Relaxed structures from a DFT study of these cases:
- tetrakis(dimethylamido)molybdenum adsorbed on a full inhibitor layer of acetic acid (bound by AcOH → C2H3O* + O* + ½ H2; 3.9 per nm²) on bare Mo(110)
- the reaction Mo(NMe2)4 → C8H23MoN4* + H* (by C-H scission; Mo(NMe2)4 = tetrakis(dimethylamido)molybdenum) at a full inhibitor layer of acetic acid (bound by AcOH → C2H3O* + O* + ½ H2; 3.9 per nm²) on bare Mo(110)
- the reaction Mo(NMe2)4 → Mo(NMe2)3* + NMe2* (Mo(NMe2)4 = tetrakis(dimethylamido)molybdenum) at a full inhibitor layer of acetic acid (bound by AcOH → C2H3O* + O* + ½ H2; 3.9 per nm²) on bare Mo(110)
- the reaction [O]* + Mo(NMe2)4 → NMe2* + [O]Mo(NMe2)3 (Mo(NMe2)4 = tetrakis(dimethylamido)molybdenum) at a full inhibitor layer of acetic acid (bound by AcOH → C2H3O* + O* + ½ H2; 3.9 per nm²) on bare Mo(110)
- tetrakis(dimethylamido)molybdenum adsorbed on a full inhibitor layer of acetic acid (bound by AcOH → C2H3O* + O* + ½ H2; 3.9 per nm²), less one molecule per cell, on bare Mo(110)
- the reaction Mo(NMe2)4 → Mo(NMe2)3* + NMe2* (Mo(NMe2)4 = tetrakis(dimethylamido)molybdenum) at a full inhibitor layer of acetic acid (bound by AcOH → C2H3O* + O* + ½ H2; 3.9 per nm²), less one molecule per cell, on bare Mo(110)

They can include metastable forms and reference structures, such as a clean host or a free molecule. Learned potentials proposed many of the starting structures, and made any amorphous part.

A slab (C20H42Mo89N4O12), relaxed in r2SCAN+rVV10 with the first 44 atoms held:
167
Lattice="12.9631 0 0 -6.1003 11.8623 0 0 0 30" pbc="T T F"
Mo 6.482 0 6
Mo 9.15 0.539 6
Mo 11.819 1.078 6
Mo 1.525 1.618 6
Mo 4.194 2.157 6
Mo 6.863 2.696 6
Mo 9.532 3.235 6
Mo -0.762 3.774 6
Mo 1.906 4.314 6
Mo 4.575 4.853 6
Mo 7.244 5.392 6
Mo -3.05 5.931 6
Mo -0.381 6.47 6
Mo 2.288 7.01 6
Mo 4.957 7.549 6
Mo 7.625 8.088 6
Mo -2.669 8.627 6
Mo 0 9.166 6
Mo 2.669 9.706 6
Mo 5.338 10.245 6
Mo -4.957 10.784 6
Mo -2.288 11.323 6
Mo 0 0 8.223
Mo 2.669 0.539 8.223
Mo 5.338 1.078 8.223
Mo 8.007 1.618 8.223
Mo 10.676 2.157 8.223
Mo 0.381 2.696 8.223
Mo 3.05 3.235 8.223
Mo 5.719 3.774 8.223
Mo 8.388 4.314 8.223
Mo -1.906 4.853 8.223
Mo 0.763 5.392 8.223
Mo 3.431 5.931 8.223
Mo 6.1 6.47 8.223
Mo 8.769 7.01 8.223
Mo -1.525 7.549 8.223
Mo 1.144 8.088 8.223
Mo 3.813 8.627 8.223
Mo 6.482 9.166 8.223
Mo -3.813 9.706 8.223
Mo -1.144 10.245 8.223
Mo 1.525 10.784 8.223
Mo 4.194 11.323 8.223
Mo 1.887 4.324 10.421
Mo 4.601 4.847 10.425
Mo 9.893 5.932 10.441
Mo 2.319 7.001 10.423
Mo 0.022 9.153 10.383
Mo 0.381 11.836 10.434
Mo 9.144 0.561 10.48
Mo 11.827 1.079 10.469
Mo 1.536 1.628 10.452
Mo 4.187 2.166 10.464
Mo 6.858 2.706 10.455
Mo 9.516 3.25 10.511
Mo -0.767 3.758 10.453
Mo 7.264 5.416 10.456
Mo -0.389 6.475 10.462
Mo 4.985 7.557 10.498
Mo 7.63 8.114 10.466
Mo -2.647 8.651 10.51
Mo 2.689 9.715 10.453
Mo 5.331 10.266 10.462
Mo -4.915 10.799 10.472
Mo -2.287 11.342 10.503
Mo 0.782 5.428 12.549
Mo 0.012 0.135 12.564
Mo 3.072 3.29 12.58
Mo 5.75 3.818 12.608
Mo 3.383 5.915 12.637
Mo -1.541 7.59 12.631
Mo 1.199 8.089 12.609
Mo 3.884 8.649 12.623
Mo 1.471 10.728 12.629
Mo 5.378 1.103 12.662
Mo 7.964 1.563 12.699
Mo 10.68 2.196 12.69
Mo 0.277 2.801 12.71
Mo 8.428 4.244 12.684
Mo -1.825 4.926 12.675
Mo 6.05 6.45 12.661
Mo 8.829 7.08 12.733
Mo 6.581 9.276 12.698
Mo -3.914 9.822 12.743
Mo -1.09 10.273 12.745
Mo 2.686 0.653 12.769
Mo 4.208 11.288 12.753
O 1.838 6.571 13.84
O 4.499 7.076 13.812
O 8.697 0.004 13.856
O 9.11 2.735 13.895
O -0.252 4.36 13.91
O 4.962 9.776 13.887
C 4.603 2.475 14.117
O 7.143 7.65 14.109
O -0.373 8.616 14.145
O 11.488 0.596 14.166
C -0.486 1.548 14.242
O 9.403 5.532 14.16
C -2.419 6.365 14.22
C 0.648 9.563 14.245
O 3.248 2.179 14.333
C 8.162 8.605 14.286
C -2.015 11.291 14.315
O -3.393 11.145 14.367
H 6.058 3.937 14.872
C 5.225 3.286 15.23
C 0.007 1.74 15.642
H 2.019 4.504 15.559
C -1.917 6.436 15.632
H 5.649 0.103 15.655
H 0.909 2.349 15.65
H 4.492 3.941 15.712
H -0.977 6.983 15.683
C 8.418 8.812 15.75
C 1.158 9.649 15.653
H 1.938 10.408 15.731
C -1.507 11.696 15.671
H 5.153 7.755 15.836
H 1.577 8.675 15.937
H -3.558 9.237 15.921
H 5.701 2.635 15.973
H -1.754 5.416 15.995
H 4.001 0.665 16.064
H 0.232 0.766 16.092
H -0.764 2.235 16.243
H 1.485 6.037 16.244
H 7.674 9.504 16.159
H -2.649 6.918 16.286
H 8.323 7.86 16.28
H 0.353 9.881 16.354
H -1.644 10.849 16.356
C 1.579 4.97 16.451
H 0.573 4.552 16.577
H 6.336 5.852 16.678
C 4.836 8.027 16.845
H 3.843 8.474 16.775
H 3.012 2.828 16.957
H 5.527 8.787 17.234
N 2.395 4.739 17.633
C 6.068 6.137 17.704
N 4.814 6.871 17.735
C 2.642 3.324 17.863
H 1.709 2.817 18.15
H 6.888 6.753 18.101
H -0.043 8.049 18.123
H 5.999 5.232 18.313
H 1.851 9.686 18.433
Mo 3.225 6.19 18.585
H 0.238 6.354 18.552
H 3.369 3.187 18.665
N 1.917 7.601 18.746
C 0.481 7.382 18.821
C 2.283 8.955 19.129
H 3.367 9.076 19.111
H 0.092 7.585 19.829
H 1.922 9.199 20.138
N 3.737 5.562 20.343
H 2.099 4.264 20.531
H 5.383 6.85 20.524
C 2.899 4.684 21.142
C 4.774 6.193 21.145
H 3.488 3.852 21.552
H 5.431 5.434 21.591
H 2.445 5.217 21.989
H 4.349 6.784 21.968

A slab (C20H42Mo89N4O12), relaxed in r2SCAN+rVV10 with the first 44 atoms held:
167
Lattice="12.9631 0 0 -6.1003 11.8623 0 0 0 30" pbc="T T F"
Mo 6.482 0 6
Mo 9.15 0.539 6
Mo 11.819 1.078 6
Mo 1.525 1.618 6
Mo 4.194 2.157 6
Mo 6.863 2.696 6
Mo 9.532 3.235 6
Mo -0.762 3.774 6
Mo 1.906 4.314 6
Mo 4.575 4.853 6
Mo 7.244 5.392 6
Mo -3.05 5.931 6
Mo -0.381 6.47 6
Mo 2.288 7.01 6
Mo 4.957 7.549 6
Mo 7.625 8.088 6
Mo -2.669 8.627 6
Mo 0 9.166 6
Mo 2.669 9.706 6
Mo 5.338 10.245 6
Mo -4.957 10.784 6
Mo -2.288 11.323 6
Mo 0 0 8.223
Mo 2.669 0.539 8.223
Mo 5.338 1.078 8.223
Mo 8.007 1.618 8.223
Mo 10.676 2.157 8.223
Mo 0.381 2.696 8.223
Mo 3.05 3.235 8.223
Mo 5.719 3.774 8.223
Mo 8.388 4.314 8.223
Mo -1.906 4.853 8.223
Mo 0.763 5.392 8.223
Mo 3.431 5.931 8.223
Mo 6.1 6.47 8.223
Mo 8.769 7.01 8.223
Mo -1.525 7.549 8.223
Mo 1.144 8.088 8.223
Mo 3.813 8.627 8.223
Mo 6.482 9.166 8.223
Mo -3.813 9.706 8.223
Mo -1.144 10.245 8.223
Mo 1.525 10.784 8.223
Mo 4.194 11.323 8.223
Mo 1.887 4.325 10.421
Mo 4.601 4.847 10.424
Mo 9.894 5.931 10.441
Mo 2.32 7.001 10.423
Mo 0.022 9.153 10.383
Mo 0.38 11.836 10.434
Mo 9.144 0.561 10.48
Mo 11.826 1.08 10.47
Mo 1.535 1.628 10.452
Mo 4.186 2.166 10.463
Mo 6.856 2.706 10.453
Mo 9.515 3.25 10.51
Mo -0.766 3.76 10.455
Mo 7.263 5.416 10.457
Mo -0.388 6.478 10.462
Mo 4.985 7.557 10.499
Mo 7.629 8.111 10.466
Mo -2.648 8.651 10.511
Mo 2.689 9.715 10.452
Mo 5.33 10.265 10.461
Mo -4.915 10.799 10.472
Mo -2.288 11.342 10.502
Mo 0.783 5.429 12.549
Mo 0.01 0.135 12.563
Mo 3.072 3.29 12.581
Mo 5.746 3.815 12.607
Mo 3.384 5.916 12.638
Mo -1.535 7.59 12.634
Mo 1.204 8.087 12.611
Mo 3.885 8.649 12.623
Mo 1.471 10.726 12.628
Mo 5.378 1.102 12.662
Mo 7.962 1.561 12.698
Mo 10.683 2.194 12.691
Mo 0.274 2.804 12.715
Mo 8.43 4.238 12.678
Mo -1.827 4.934 12.674
Mo 6.05 6.448 12.662
Mo 8.831 7.081 12.735
Mo 6.582 9.273 12.698
Mo -3.914 9.824 12.743
Mo -1.091 10.274 12.744
Mo 2.686 0.654 12.769
Mo 4.21 11.287 12.753
O 1.84 6.571 13.842
O 4.5 7.077 13.813
O 8.698 0.002 13.854
O 9.108 2.732 13.892
O -0.256 4.364 13.912
O 4.964 9.776 13.887
C 4.605 2.477 14.117
O 9.428 5.505 14.149
O 7.15 7.644 14.113
O -0.371 8.617 14.146
O 11.482 0.607 14.165
C -0.471 1.539 14.244
C -2.435 6.388 14.224
C 0.649 9.565 14.244
O 3.25 2.179 14.332
C 8.161 8.608 14.287
C -2.018 11.289 14.315
O -3.396 11.147 14.366
H 6.056 3.942 14.873
C 5.228 3.284 15.232
C 0.03 1.71 15.644
H 2.041 4.482 15.578
C -1.955 6.47 15.643
H 5.646 0.101 15.656
H 0.956 2.284 15.651
H 4.493 3.933 15.72
H -1.131 7.174 15.738
C 8.421 8.821 15.749
C 1.159 9.654 15.652
H 1.941 10.411 15.727
C -1.51 11.695 15.671
H -1.606 5.477 15.946
H 5.187 7.696 15.857
H 1.572 8.68 15.942
H -3.536 9.2 15.918
H 5.711 2.633 15.97
H 0.218 0.728 16.093
H 3.999 0.666 16.063
H 7.712 9.555 16.147
H -0.721 2.233 16.247
H 1.467 6.016 16.23
H -2.769 6.763 16.311
H 8.279 7.883 16.292
H 0.353 9.895 16.351
H -1.65 10.849 16.358
C 1.578 4.955 16.455
H 0.578 4.518 16.572
H 3.863 8.463 16.735
H 6.32 5.794 16.803
C 4.847 8.007 16.848
H 3.039 2.844 17.027
H 5.538 8.774 17.225
N 2.375 4.756 17.656
C 6.04 6.143 17.806
N 4.79 6.885 17.778
C 2.633 3.348 17.913
H -0.079 8.114 18.079
H 1.699 2.833 18.177
H 6.859 6.778 18.175
H 1.812 9.734 18.4
H 5.958 5.278 18.469
H 0.192 6.413 18.49
Mo 3.177 6.229 18.601
H 3.337 3.23 18.739
N 1.874 7.65 18.71
C 0.438 7.437 18.773
C 2.244 9.002 19.094
H 3.329 9.12 19.072
H 0.042 7.63 19.78
H 1.887 9.245 20.104
N 3.635 5.631 20.384
H 1.958 4.379 20.549
H 5.313 6.872 20.589
C 2.752 4.79 21.175
C 4.67 6.241 21.202
H 3.306 3.951 21.618
H 5.293 5.469 21.674
H 2.289 5.351 21.998
H 4.244 6.855 22.008

A slab (C20H42Mo89N4O12, net moment 0.5 μB), relaxed in r2SCAN+rVV10 with the first 44 atoms held:
167
Lattice="12.9631 0 0 -6.1003 11.8623 0 0 0 30" pbc="T T F"
Mo 6.482 0 6
Mo 9.15 0.539 6
Mo 11.819 1.078 6
Mo 1.525 1.618 6
Mo 4.194 2.157 6
Mo 6.863 2.696 6
Mo 9.532 3.235 6
Mo -0.762 3.774 6
Mo 1.906 4.314 6
Mo 4.575 4.853 6
Mo 7.244 5.392 6
Mo -3.05 5.931 6
Mo -0.381 6.47 6
Mo 2.288 7.01 6
Mo 4.957 7.549 6
Mo 7.625 8.088 6
Mo -2.669 8.627 6
Mo 0 9.166 6
Mo 2.669 9.706 6
Mo 5.338 10.245 6
Mo -4.957 10.784 6
Mo -2.288 11.323 6
Mo 0 0 8.223
Mo 2.669 0.539 8.223
Mo 5.338 1.078 8.223
Mo 8.007 1.618 8.223
Mo 10.676 2.157 8.223
Mo 0.381 2.696 8.223
Mo 3.05 3.235 8.223
Mo 5.719 3.774 8.223
Mo 8.388 4.314 8.223
Mo -1.906 4.853 8.223
Mo 0.763 5.392 8.223
Mo 3.431 5.931 8.223
Mo 6.1 6.47 8.223
Mo 8.769 7.01 8.223
Mo -1.525 7.549 8.223
Mo 1.144 8.088 8.223
Mo 3.813 8.627 8.223
Mo 6.482 9.166 8.223
Mo -3.813 9.706 8.223
Mo -1.144 10.245 8.223
Mo 1.525 10.784 8.223
Mo 4.194 11.323 8.223
Mo 1.887 4.324 10.421
Mo 4.601 4.847 10.425
Mo 9.892 5.932 10.442
Mo 2.319 7.001 10.423
Mo 0.022 9.153 10.383
Mo 0.381 11.836 10.434
Mo 9.144 0.561 10.48
Mo 11.827 1.079 10.469
Mo 1.536 1.628 10.452
Mo 4.187 2.166 10.464
Mo 6.858 2.706 10.455
Mo 9.516 3.25 10.511
Mo -0.767 3.758 10.453
Mo 7.264 5.416 10.456
Mo -0.389 6.475 10.462
Mo 4.985 7.557 10.498
Mo 7.63 8.113 10.466
Mo -2.647 8.651 10.51
Mo 2.689 9.715 10.453
Mo 5.33 10.265 10.462
Mo -4.915 10.799 10.473
Mo -2.287 11.342 10.503
Mo 0.782 5.428 12.549
Mo 0.011 0.136 12.565
Mo 3.072 3.29 12.581
Mo 5.75 3.818 12.607
Mo 3.383 5.916 12.637
Mo -1.541 7.59 12.632
Mo 1.2 8.088 12.61
Mo 3.884 8.649 12.622
Mo 1.471 10.728 12.629
Mo 5.377 1.102 12.662
Mo 7.964 1.563 12.699
Mo 10.68 2.195 12.691
Mo 0.277 2.802 12.71
Mo 8.428 4.244 12.684
Mo -1.825 4.926 12.676
Mo 6.05 6.45 12.661
Mo 8.828 7.079 12.733
Mo 6.58 9.276 12.699
Mo -3.914 9.823 12.743
Mo -1.09 10.273 12.745
Mo 2.685 0.654 12.769
Mo 4.208 11.288 12.753
O 1.837 6.571 13.843
O 4.498 7.076 13.815
O 8.696 0.002 13.857
O 9.11 2.735 13.896
O -0.251 4.361 13.914
O 4.961 9.775 13.889
C 4.604 2.476 14.118
O 7.142 7.65 14.112
O -0.373 8.614 14.147
O 11.487 0.597 14.168
C -0.485 1.548 14.242
O 9.404 5.531 14.161
C -2.419 6.366 14.22
C 0.647 9.563 14.243
O 3.249 2.181 14.337
C 8.162 8.606 14.285
C -2.015 11.291 14.315
O -3.393 11.146 14.368
H 6.064 3.932 14.872
C 5.229 3.284 15.231
H 2.026 4.503 15.548
C 0.01 1.737 15.642
H 0.914 2.344 15.648
C -1.917 6.438 15.633
H 5.65 0.103 15.655
H 4.497 3.942 15.711
H -0.979 6.988 15.684
C 8.418 8.814 15.749
C 1.158 9.65 15.652
H 1.938 10.409 15.729
C -1.506 11.696 15.671
H 5.146 7.751 15.814
H 1.576 8.675 15.935
H -3.557 9.239 15.919
H 5.703 2.632 15.975
H -1.752 5.417 15.995
H 4.002 0.666 16.064
H 0.236 0.762 16.088
H -0.76 2.232 16.245
H 1.49 6.038 16.225
H 7.675 9.508 16.157
H -2.651 6.917 16.287
H 8.324 7.863 16.28
C 1.581 4.971 16.435
H 0.352 9.884 16.353
H -1.644 10.848 16.356
H 0.574 4.554 16.559
H 6.324 5.848 16.663
H 3.837 8.477 16.746
C 4.828 8.029 16.821
H 3.013 2.833 16.948
H 5.52 8.788 17.209
N 2.388 4.739 17.625
C 6.058 6.137 17.688
N 4.805 6.875 17.715
C 2.641 3.325 17.855
H 1.711 2.816 18.143
H 6.877 6.755 18.082
H -0.039 8.052 18.1
H 5.987 5.235 18.301
H 1.854 9.681 18.411
H 0.237 6.355 18.522
Mo 3.221 6.192 18.564
H 3.371 3.189 18.655
N 1.915 7.6 18.73
C 0.479 7.382 18.798
C 2.286 8.953 19.109
H 3.371 9.072 19.09
H 0.089 7.58 19.805
H 1.926 9.197 20.118
N 3.738 5.56 20.32
H 2.094 4.267 20.507
H 5.386 6.845 20.498
C 2.896 4.686 21.117
C 4.776 6.19 21.12
H 3.481 3.852 21.528
H 5.43 5.429 21.566
H 4.351 6.783 21.942
H 2.443 5.222 21.962

A slab (C12H18Mo88O12), relaxed in r2SCAN+rVV10 with the first 44 atoms held:
130
Lattice="12.9631 0 0 -6.1003 11.8623 0 0 0 25" pbc="T T F"
Mo 6.482 0 6
Mo 9.15 0.539 6
Mo 11.819 1.078 6
Mo 1.525 1.618 6
Mo 4.194 2.157 6
Mo 6.863 2.696 6
Mo 9.532 3.235 6
Mo -0.762 3.774 6
Mo 1.906 4.314 6
Mo 4.575 4.853 6
Mo 7.244 5.392 6
Mo -3.05 5.931 6
Mo -0.381 6.47 6
Mo 2.288 7.01 6
Mo 4.957 7.549 6
Mo 7.625 8.088 6
Mo -2.669 8.627 6
Mo 0 9.166 6
Mo 2.669 9.706 6
Mo 5.338 10.245 6
Mo -4.957 10.784 6
Mo -2.288 11.323 6
Mo 0 0 8.223
Mo 2.669 0.539 8.223
Mo 5.338 1.078 8.223
Mo 8.007 1.618 8.223
Mo 10.676 2.157 8.223
Mo 0.381 2.696 8.223
Mo 3.05 3.235 8.223
Mo 5.719 3.774 8.223
Mo 8.388 4.314 8.223
Mo -1.906 4.853 8.223
Mo 0.763 5.392 8.223
Mo 3.431 5.931 8.223
Mo 6.1 6.47 8.223
Mo 8.769 7.01 8.223
Mo -1.525 7.549 8.223
Mo 1.144 8.088 8.223
Mo 3.813 8.627 8.223
Mo 6.482 9.166 8.223
Mo -3.813 9.706 8.223
Mo -1.144 10.245 8.223
Mo 1.525 10.784 8.223
Mo 4.194 11.323 8.223
Mo 1.508 1.612 10.401
Mo -0.749 3.74 10.429
Mo 4.594 4.859 10.406
Mo 9.888 5.924 10.448
Mo 2.319 7.006 10.436
Mo 0.015 9.165 10.432
Mo -4.943 10.779 10.445
Mo 6.472 0.011 10.484
Mo 9.139 0.561 10.472
Mo 11.822 1.07 10.46
Mo 4.174 2.171 10.472
Mo 6.861 2.72 10.484
Mo 9.531 3.252 10.498
Mo 1.909 4.297 10.457
Mo 7.268 5.432 10.452
Mo -0.376 6.461 10.465
Mo 4.974 7.569 10.492
Mo 7.623 8.115 10.475
Mo -2.644 8.634 10.508
Mo 2.671 9.734 10.454
Mo 5.325 10.27 10.458
Mo -2.281 11.307 10.454
Mo 0.029 0.121 12.591
Mo 2.591 0.561 12.587
Mo 3.105 3.181 12.567
Mo 5.835 3.896 12.622
Mo 0.792 5.414 12.554
Mo 3.407 5.907 12.629
Mo -1.536 7.505 12.581
Mo 1.191 8.103 12.647
Mo 3.852 8.663 12.623
Mo 1.523 10.703 12.642
Mo 5.28 0.982 12.72
Mo 10.678 2.196 12.651
Mo 0.361 2.75 12.721
Mo 8.44 4.323 12.746
Mo -1.804 4.891 12.692
Mo 6.046 6.441 12.67
Mo 6.546 9.323 12.677
Mo -3.831 9.72 12.732
Mo 7.924 1.628 12.759
Mo 8.842 7.059 12.772
Mo -1.141 10.32 12.776
Mo 4.188 11.343 12.753
O 1.862 6.543 13.822
O 4.489 7.116 13.791
O 8.683 0.035 13.875
O 9.193 2.799 13.901
O -0.213 4.317 13.89
O 4.934 9.808 13.858
O 4.928 2.663 14.049
O 7.091 7.713 14.056
O -0.379 8.557 14.084
O 11.503 0.56 14.191
C 6.299 2.365 14.203
C 0.485 9.654 14.245
C -0.587 1.607 14.26
O 9.059 5.675 14.314
C -2.559 6.084 14.252
C 8.095 8.656 14.29
O -2.52 10.373 14.309
C -2.342 11.778 14.268
C 6.74 2.468 15.634
C -2.006 6.443 15.6
H -0.921 6.527 15.558
C 3.86 0.419 15.682
H 3.938 1.502 15.73
C -0.241 1.944 15.679
H 7.826 2.491 15.697
H 0.564 2.676 15.733
C 0.775 9.902 15.691
C 8.228 8.894 15.763
H 1.383 10.799 15.809
H -2.412 7.383 15.985
H -3.874 9.521 15.983
H 6.33 3.373 16.092
H 1.321 9.05 16.109
H 7.319 9.383 16.128
H 2.952 0.112 16.214
H 0.052 1.033 16.21
H 6.381 1.602 16.199
H -1.123 2.363 16.175
H -1.388 11.837 16.209
H -2.268 5.643 16.301
H 8.32 7.937 16.286
H -0.159 10.007 16.251

A slab (C20H42Mo89N4O12), relaxed in r2SCAN+rVV10 with the first 44 atoms held:
167
Lattice="12.9631 0 0 -6.1003 11.8623 0 0 0 30" pbc="T T F"
Mo 6.482 0 6
Mo 9.15 0.539 6
Mo 11.819 1.078 6
Mo 1.525 1.618 6
Mo 4.194 2.157 6
Mo 6.863 2.696 6
Mo 9.532 3.235 6
Mo -0.762 3.774 6
Mo 1.906 4.314 6
Mo 4.575 4.853 6
Mo 7.244 5.392 6
Mo -3.05 5.931 6
Mo -0.381 6.47 6
Mo 2.288 7.01 6
Mo 4.957 7.549 6
Mo 7.625 8.088 6
Mo -2.669 8.627 6
Mo 0 9.166 6
Mo 2.669 9.706 6
Mo 5.338 10.245 6
Mo -4.957 10.784 6
Mo -2.288 11.323 6
Mo 0 0 8.223
Mo 2.669 0.539 8.223
Mo 5.338 1.078 8.223
Mo 8.007 1.618 8.223
Mo 10.676 2.157 8.223
Mo 0.381 2.696 8.223
Mo 3.05 3.235 8.223
Mo 5.719 3.774 8.223
Mo 8.388 4.314 8.223
Mo -1.906 4.853 8.223
Mo 0.763 5.392 8.223
Mo 3.431 5.931 8.223
Mo 6.1 6.47 8.223
Mo 8.769 7.01 8.223
Mo -1.525 7.549 8.223
Mo 1.144 8.088 8.223
Mo 3.813 8.627 8.223
Mo 6.482 9.166 8.223
Mo -3.813 9.706 8.223
Mo -1.144 10.245 8.223
Mo 1.525 10.784 8.223
Mo 4.194 11.323 8.223
Mo 9.169 0.534 10.431
Mo 11.836 1.075 10.437
Mo 1.527 1.621 10.403
Mo -0.726 3.757 10.42
Mo 9.897 5.928 10.442
Mo 2.307 7.028 10.427
Mo 7.622 8.085 10.448
Mo 0.008 9.151 10.404
Mo 5.329 10.246 10.448
Mo -4.941 10.769 10.435
Mo -2.306 11.329 10.443
Mo 6.479 -0.001 10.495
Mo 4.227 2.175 10.474
Mo 6.877 2.703 10.493
Mo 9.542 3.25 10.484
Mo 1.927 4.331 10.465
Mo 4.588 4.846 10.467
Mo 7.236 5.403 10.514
Mo -0.364 6.48 10.478
Mo 4.949 7.547 10.497
Mo -2.644 8.627 10.485
Mo 2.664 9.725 10.464
Mo 0.004 0.143 12.539
Mo 3.033 3.206 12.52
Mo 2.655 0.6 12.59
Mo 10.672 2.203 12.623
Mo 0.828 5.447 12.589
Mo 6.067 6.559 12.558
Mo -1.568 7.561 12.606
Mo 1.505 10.697 12.639
Mo 5.179 1.029 12.676
Mo 0.304 2.789 12.708
Mo 8.46 4.274 12.722
Mo -1.785 4.929 12.688
Mo 8.913 7.006 12.748
Mo 1.237 8.08 12.711
Mo 3.832 8.627 12.689
Mo 6.496 9.33 12.651
Mo -3.934 9.742 12.67
Mo -1.139 10.278 12.723
Mo 4.211 11.37 12.696
Mo 7.948 1.61 12.781
Mo 3.447 5.933 12.778
Mo 5.789 3.714 12.87
O 4.945 9.846 13.842
O 9.263 2.78 13.899
O -0.198 4.347 13.92
O 2.626 11.827 13.866
O 1.854 6.582 14.124
O 4.283 7.254 14.13
O 7.017 7.73 14.05
O -0.495 8.614 14.118
O 11.518 0.569 14.168
C -0.543 1.595 14.24
C 8.11 8.586 14.216
C 0.403 9.698 14.224
O -3.512 11.167 14.194
N 4.212 4.499 14.29
O 8.883 5.607 14.344
C -2.722 5.92 14.286
C -2.125 11.462 14.26
O 5.497 2.208 14.41
C 6.811 2.007 14.458
H 6.456 4.477 14.459
H 2.954 2.739 14.595
C 5.449 4.821 14.966
C 3.305 3.677 15.106
H 5.609 5.887 15.052
H 3.303 10.394 15.333
H 2.425 4.25 15.384
H -1.155 6.697 15.522
C -2.173 6.324 15.619
C 0.55 10.114 15.647
C 4.189 0.073 15.68
C -0.155 1.863 15.666
H 0.611 2.633 15.732
C 8.333 8.868 15.675
H 0.911 11.139 15.707
C 7.396 2.101 15.841
H 0.646 5.165 15.787
Mo 2.954 7.325 15.79
H -3.652 9.315 15.838
H 5.202 0.383 15.9
H 3.514 0.909 15.889
H 5.534 4.319 15.93
H 8.143 1.317 15.979
H 7.933 3.049 15.955
H 3.812 3.294 15.992
H 7.574 9.57 16.04
H 0.216 0.94 16.126
H -2.787 7.085 16.106
H -1.036 2.2 16.225
H 1.271 9.483 16.158
H -0.406 10.021 16.163
H -2.156 5.436 16.262
H 5.788 7.811 16.266
H 8.249 7.944 16.253
C 3.587 10.271 16.367
H -2.188 11.129 16.368
H 4.658 10.491 16.46
H 6.615 2.032 16.604
C 0.806 5.482 16.819
N 3.299 8.931 16.845
N 4.318 6.445 16.889
N 1.387 6.82 16.886
H 6.424 6.326 16.983
C 5.62 7.072 17.048
H 3.036 11.01 16.964
H 1.436 4.739 17.322
H -0.165 5.455 17.316
H -0.434 7.739 17.444
H 3.205 4.863 17.715
C 0.598 7.635 17.803
C 4.095 5.454 17.911
H 1.013 8.626 17.925
H 4.951 4.766 17.976
H 5.711 7.556 18.028
C 3.413 8.928 18.299
H 4.406 9.278 18.601
H 3.235 7.94 18.714
H 2.692 9.628 18.741
H 0.554 7.149 18.787
H 3.987 5.916 18.905
